Relaxed point defects in Si3N4 (P63/m)

Each is one defect in a periodic cell, named by the atoms that it adds and removes. Nearby atoms may have rearranged, and its site needn't be the most stable one. Unless it was free, the lattice is the bulk crystal's, which may come from another functional.

Ta in place of one Si atom (N48Si35Ta, charge +1), loosely relaxed in r2SCAN:
84
Lattice="3.8028 -6.5866 5.8114 -7.6056 0 5.8114 -3.8028 -6.5866 -5.8114" pbc="T T T"
N -2.77 -8.772 -2.177
N -2.422 -4.602 -2.171
N -6.243 -6.421 -2.137
Si -4.016 -3.924 -2.079
N -1.123 -11.043 -0.926
Si -3.578 -9.284 -0.734
N -5.146 -8.552 -0.71
N -9.005 -6.802 -0.733
N -1.442 -6.767 -0.733
Si -6.22 -5.447 -0.7
Si -1.584 -5.039 -0.714
N -4.816 -4.433 -0.659
N -1.372 -1.961 -0.737
Ta -0.33 -10.491 0.729
N -2.686 -8.861 0.729
N -7.592 -8.78 0.721
N 0.044 -8.608 0.725
Si -6.002 -8.108 0.732
Si -8.975 -7.742 0.725
Si -1.401 -7.663 0.729
N -6.202 -6.39 0.745
N -2.411 -4.592 0.74
N -3.791 -2.191 0.726
Si -2.196 -1.522 0.725
Si -4.001 -3.908 0.762
Si -2.515 -12.077 2.233
Si -5.424 -11.668 2.162
N -3.839 -10.99 2.177
Si -3.583 -9.284 2.189
N -5.151 -8.549 2.176
N -9.006 -6.8 2.187
N -1.446 -6.772 2.193
Si -6.21 -5.435 2.185
Si 1.383 -5.415 2.161
Si -9.154 -5.084 2.218
Si -1.586 -5.043 2.192
N -7.586 -4.387 2.19
N -4.817 -4.411 2.191
N 0.006 -4.38 2.185
Si -7.378 -2.672 2.18
Si 0.221 -2.665 2.177
N -1.363 -1.958 2.183
N -1.124 -11.054 2.381
Si -7.814 -10.49 3.537
N -6.24 -11.211 3.622
N -7.592 -8.782 3.638
N -2.773 -8.776 3.631
N -0.008 -8.804 3.623
Si -5.995 -8.098 3.63
Si 1.588 -8.129 3.614
Si -8.984 -7.742 3.638
Si -1.382 -7.745 3.631
N -6.196 -6.38 3.635
N 1.355 -6.416 3.584
N -2.428 -4.604 3.636
Si -4.011 -3.909 3.627
N -6.577 -2.17 3.629
N -3.792 -2.204 3.628
Si -2.201 -1.544 3.648
Si -5.169 -1.164 3.627
Si -5.356 -11.677 5.045
Si 1.291 -5.488 5.03
N -3.787 -10.978 5.075
Si -3.576 -9.263 5.085
N -5.158 -8.551 5.081
N -1.4 -6.798 5.083
Si -6.215 -5.406 5.068
Si -1.617 -5.077 5.082
N -7.6 -4.376 5.083
N -4.824 -4.388 5.06
N -0.031 -4.403 5.085
Si -7.387 -2.659 5.082
N -6.159 -11.246 6.538
N -2.774 -8.766 6.536
Si -5.936 -8.027 6.529
Si -1.374 -7.747 6.535
N 1.431 -6.365 6.536
N -6.147 -6.331 6.518
N -2.448 -4.629 6.526
Si -4.017 -3.904 6.5
N -6.581 -2.164 6.536
N -4.826 -4.398 7.935
N -5.163 -8.557 7.979
N -1.394 -6.797 7.986

Ta in place of one Si atom (N48Si35Ta, charge -1), loosely relaxed in r2SCAN:
84
Lattice="3.8028 -6.5866 5.8114 -7.6056 0 5.8114 -3.8028 -6.5866 -5.8114" pbc="T T T"
N -2.771 -8.748 -2.182
N -6.257 -6.393 -2.2
N -2.384 -4.575 -2.15
Si -3.969 -3.905 -2.031
N -1.065 -11.032 -1.073
Si -6.233 -5.443 -0.757
Si -3.578 -9.278 -0.736
N -5.138 -8.514 -0.72
N -9.016 -6.793 -0.744
N -1.458 -6.751 -0.741
Si -1.562 -5.029 -0.714
N -1.375 -2.008 -0.734
N -4.807 -4.453 -0.635
Ta -0.558 -10.478 0.724
N -7.584 -8.764 0.7
N -2.674 -8.85 0.726
N 0.007 -8.555 0.728
Si -5.997 -8.081 0.72
Si -8.975 -7.723 0.72
Si -1.395 -7.638 0.733
N -6.22 -6.37 0.729
N -2.398 -4.59 0.75
N -3.821 -2.244 0.743
Si -2.221 -1.599 0.728
Si -4.013 -3.95 0.78
Si -2.407 -11.979 2.07
Si -5.382 -11.664 2.157
N -3.824 -10.977 2.167
Si -3.576 -9.287 2.184
N -5.134 -8.512 2.167
N -9.008 -6.783 2.182
N -1.474 -6.758 2.211
Si -6.242 -5.424 2.181
Si 1.42 -5.416 2.211
Si -9.213 -5.055 2.174
Si -1.566 -5.032 2.204
N -7.613 -4.379 2.187
N -4.821 -4.436 2.209
N 0.028 -4.383 2.186
Si -7.402 -2.665 2.182
Si 0.229 -2.669 2.18
N -1.37 -2.009 2.187
N -1.059 -11.064 2.514
Si -7.758 -10.466 3.484
N -6.197 -11.185 3.593
N -2.781 -8.767 3.638
N -7.576 -8.75 3.592
Si -5.987 -8.077 3.628
Si 1.588 -8.077 3.64
Si -8.978 -7.726 3.63
Si -1.384 -7.74 3.644
N -6.198 -6.363 3.642
N 1.374 -6.38 3.644
N -2.421 -4.596 3.641
Si -4 -3.903 3.625
N -6.576 -2.174 3.629
N -3.789 -2.198 3.622
Si -2.201 -1.496 3.627
Si -5.167 -1.153 3.621
N 0.001 -8.775 3.674
Si -5.402 -11.652 5.077
N -3.805 -10.973 5.08
Si -3.593 -9.266 5.087
N -5.164 -8.531 5.085
N -1.429 -6.799 5.095
Si -6.194 -5.407 5.092
Si -1.589 -5.073 5.082
N -7.574 -4.379 5.105
N -4.808 -4.385 5.054
N -0.028 -4.385 5.07
Si -7.381 -2.663 5.084
Si 1.399 -5.379 5.188
N -6.235 -11.262 6.529
N -2.788 -8.768 6.54
Si -5.982 -8.041 6.541
Si -1.377 -7.759 6.538
N 1.378 -6.499 6.531
N -6.117 -6.324 6.542
N -2.424 -4.613 6.522
Si -3.993 -3.893 6.482
N -6.576 -2.157 6.537
N -4.804 -4.374 7.897
N -5.173 -8.534 7.994
N -1.421 -6.801 7.977

Ta in place of one Si atom (N48Si35Ta, charge -3), loosely relaxed in r2SCAN:
84
Lattice="3.8028 -6.5866 5.8114 -7.6056 0 5.8114 -3.8028 -6.5866 -5.8114" pbc="T T T"
N -4.473 -5.092 -3.311
N -2.822 -8.716 -2.211
N -6.35 -6.415 -2.166
N -2.266 -4.494 -2.119
Si -3.936 -4.077 -2.092
N -1.105 -11.036 -0.914
Si -3.646 -9.243 -0.771
N -1.448 -6.715 -0.756
N -5.222 -8.549 -0.742
N -9.048 -6.77 -0.733
Si -6.27 -5.457 -0.744
Si -1.521 -5.009 -0.701
N -4.806 -4.493 -0.66
N -1.381 -1.989 -0.745
N -2.748 -8.718 0.575
N -7.632 -8.764 0.688
N 0.022 -8.507 0.691
Si -8.992 -7.704 0.724
Si -1.399 -7.637 0.706
N -6.247 -6.376 0.727
N -3.833 -2.234 0.712
Si -2.24 -1.561 0.704
Si -6.003 -8.109 0.772
N -2.394 -4.581 0.752
Si -4.016 -3.947 0.752
Ta -0.673 -10.369 0.962
Si -2.356 -12.006 2.099
Si -2.883 -9.631 2.092
Si -5.404 -11.63 2.202
N -3.828 -11.056 2.237
N -5.211 -8.551 2.161
N -9.016 -6.764 2.184
N -1.456 -6.762 2.204
Si -6.234 -5.445 2.181
Si 1.402 -5.414 2.197
Si -9.2 -5.024 2.167
Si -1.581 -5.045 2.21
N -7.577 -4.374 2.201
N -4.811 -4.442 2.194
N 0.009 -4.371 2.193
Si -7.393 -2.668 2.167
Si 0.192 -2.645 2.166
N -1.412 -1.985 2.171
N -6.251 -11.193 3.639
Si -7.819 -10.476 3.607
N -0.002 -8.883 3.602
N -7.628 -8.758 3.637
Si -5.991 -8.111 3.567
Si 1.571 -8.135 3.604
Si -1.371 -7.793 3.617
Si -8.999 -7.714 3.631
N -6.207 -6.363 3.649
N 1.335 -6.414 3.615
N -2.434 -4.602 3.646
Si -4.014 -3.905 3.627
N -6.589 -2.161 3.628
N -3.833 -2.202 3.6
Si -2.253 -1.498 3.631
Si -5.188 -1.126 3.626
N -2.761 -8.779 3.656
Si -3.613 -9.253 5.048
Si -5.43 -11.607 5.123
N -3.81 -10.961 5.084
N -5.168 -8.511 5.063
N -1.408 -6.807 5.073
Si -6.184 -5.412 5.087
Si 1.343 -5.415 5.112
Si -1.61 -5.08 5.097
N -7.542 -4.359 5.14
N -4.801 -4.388 5.069
N -0.051 -4.377 5.076
Si -7.387 -2.646 5.08
N -2.795 -8.766 6.523
Si -5.977 -8.044 6.511
Si -1.397 -7.749 6.531
N 1.344 -6.466 6.491
N -6.099 -6.314 6.54
N -2.45 -4.632 6.539
Si -4.011 -3.886 6.525
N -6.606 -2.132 6.535
N -6.185 -11.142 6.558
N -5.154 -8.519 7.972
N -1.463 -6.794 7.976
N -4.82 -4.376 7.959

Ta in place of one Si atom (N48Si35Ta, charge -2, atomic moments summing to 0.7 μB), loosely relaxed in r2SCAN:
84
Lattice="3.8028 -6.5866 5.8114 -7.6056 0 5.8114 -3.8028 -6.5866 -5.8114" pbc="T T T"
N -2.781 -8.753 -2.18
N -6.323 -6.406 -2.2
N -2.33 -4.544 -2.139
Si -3.959 -3.985 -2.071
N -1.014 -11.168 -1.063
Si -6.243 -5.457 -0.773
Si -3.594 -9.281 -0.737
N -5.157 -8.522 -0.727
N -9.029 -6.788 -0.736
N -1.468 -6.747 -0.743
Si -1.545 -5.026 -0.713
N -1.381 -2.008 -0.735
N -4.799 -4.489 -0.646
Ta -0.589 -10.385 0.737
N -7.596 -8.768 0.704
N -2.701 -8.823 0.714
N 0.023 -8.496 0.728
Si -6.007 -8.086 0.719
Si -8.983 -7.717 0.725
Si -1.401 -7.636 0.732
N -6.23 -6.377 0.728
N -2.39 -4.594 0.75
N -3.833 -2.27 0.734
Si -2.239 -1.607 0.724
Si -4.015 -3.973 0.766
Si -2.379 -11.96 2.02
Si -5.371 -11.663 2.165
N -3.817 -10.974 2.172
Si -3.579 -9.288 2.174
N -5.147 -8.52 2.168
N -9.008 -6.784 2.191
N -1.494 -6.759 2.212
Si -6.243 -5.438 2.182
Si 1.421 -5.424 2.227
Si -9.216 -5.044 2.165
Si -1.567 -5.037 2.208
N -4.813 -4.46 2.205
N -7.598 -4.384 2.197
N 0.027 -4.386 2.188
Si -7.398 -2.673 2.183
Si 0.219 -2.671 2.182
N -1.38 -2.007 2.185
N -0.912 -11.317 2.503
Si -7.76 -10.512 3.526
N -6.171 -11.17 3.596
N -7.591 -8.776 3.614
N -2.779 -8.785 3.629
N -0.015 -8.831 3.646
Si -5.999 -8.096 3.634
Si 1.567 -8.1 3.63
Si -1.378 -7.764 3.63
Si -8.982 -7.735 3.637
N -6.203 -6.375 3.648
N 1.313 -6.409 3.638
N -2.423 -4.599 3.642
Si -4.002 -3.91 3.621
N -6.575 -2.175 3.632
N -3.803 -2.208 3.614
Si -2.222 -1.489 3.623
Si -5.168 -1.146 3.627
Si -5.414 -11.634 5.102
N -3.8 -10.977 5.084
Si -3.589 -9.276 5.083
N -5.152 -8.523 5.083
N -1.437 -6.814 5.084
Si -6.184 -5.412 5.097
Si -1.593 -5.084 5.082
N -7.558 -4.378 5.119
N -4.799 -4.39 5.055
N -0.041 -4.386 5.065
Si -7.385 -2.659 5.085
Si 1.396 -5.376 5.215
N -6.219 -11.212 6.54
N -2.784 -8.777 6.538
Si -5.971 -8.034 6.542
Si -1.374 -7.765 6.535
N 1.299 -6.529 6.523
N -6.087 -6.314 6.547
N -2.423 -4.62 6.526
Si -3.994 -3.901 6.494
N -6.584 -2.154 6.541
N -4.8 -4.38 7.911
N -5.16 -8.53 7.994
N -1.433 -6.806 7.975

Ta in place of one Si atom (N48Si35Ta, atomic moments summing to 0.7 μB), loosely relaxed in r2SCAN:
84
Lattice="3.8028 -6.5866 5.8114 -7.6056 0 5.8114 -3.8028 -6.5866 -5.8114" pbc="T T T"
N -2.768 -8.757 -2.179
N -2.406 -4.58 -2.164
N -6.254 -6.418 -2.141
Si -4.001 -3.918 -2.056
N -1.118 -11.037 -1.012
Si -3.567 -9.285 -0.734
N -5.134 -8.54 -0.71
N -9.004 -6.796 -0.74
N -1.459 -6.751 -0.74
Si -6.226 -5.439 -0.709
Si -1.576 -5.026 -0.719
N -1.37 -1.963 -0.737
N -4.811 -4.434 -0.637
Ta -0.453 -10.464 0.728
N -2.667 -8.862 0.729
N -7.585 -8.77 0.71
N 0.023 -8.55 0.729
Si -5.995 -8.096 0.73
Si -8.971 -7.727 0.722
Si -1.398 -7.634 0.732
N -6.204 -6.381 0.745
N -2.401 -4.575 0.743
N -3.793 -2.193 0.734
Si -2.197 -1.522 0.726
Si -4 -3.909 0.773
Si -2.471 -12.049 2.214
Si -5.404 -11.663 2.163
N -3.826 -10.988 2.168
Si -3.572 -9.287 2.188
N -5.138 -8.535 2.173
N -9.001 -6.789 2.185
N -1.472 -6.754 2.207
Si -6.224 -5.426 2.186
Si 1.4 -5.409 2.167
Si -9.19 -5.064 2.185
Si -1.578 -5.029 2.196
N -7.598 -4.383 2.189
N -4.817 -4.414 2.198
N 0.017 -4.374 2.185
Si -7.389 -2.67 2.181
Si 0.229 -2.658 2.177
N -1.36 -1.963 2.184
N -1.117 -11.056 2.462
Si -7.791 -10.481 3.514
N -6.219 -11.196 3.609
N -7.584 -8.768 3.618
N -2.777 -8.77 3.637
N -0.009 -8.791 3.647
Si -5.99 -8.089 3.63
Si 1.585 -8.116 3.617
Si -8.978 -7.729 3.633
Si -1.386 -7.739 3.637
N -6.193 -6.37 3.638
N 1.348 -6.41 3.586
N -2.418 -4.587 3.64
Si -4.004 -3.902 3.625
N -6.574 -2.168 3.626
N -3.787 -2.199 3.624
Si -2.197 -1.531 3.646
Si -5.165 -1.156 3.625
Si 1.336 -5.457 5.045
Si -5.386 -11.661 5.072
N -3.796 -10.974 5.078
Si -3.585 -9.264 5.087
N -5.157 -8.536 5.082
N -1.412 -6.792 5.089
Si -6.206 -5.401 5.075
Si -1.603 -5.069 5.084
N -7.588 -4.37 5.091
N -4.815 -4.383 5.054
N -0.023 -4.4 5.083
Si -7.383 -2.653 5.08
N -6.2 -11.262 6.533
N -2.777 -8.766 6.539
Si -5.962 -8.032 6.53
Si -1.377 -7.748 6.536
N 1.433 -6.379 6.534
N -6.128 -6.322 6.521
N -2.434 -4.617 6.526
Si -4.004 -3.896 6.488
N -6.576 -2.155 6.534
N -4.813 -4.385 7.911
N -5.165 -8.542 7.981
N -1.401 -6.796 7.981
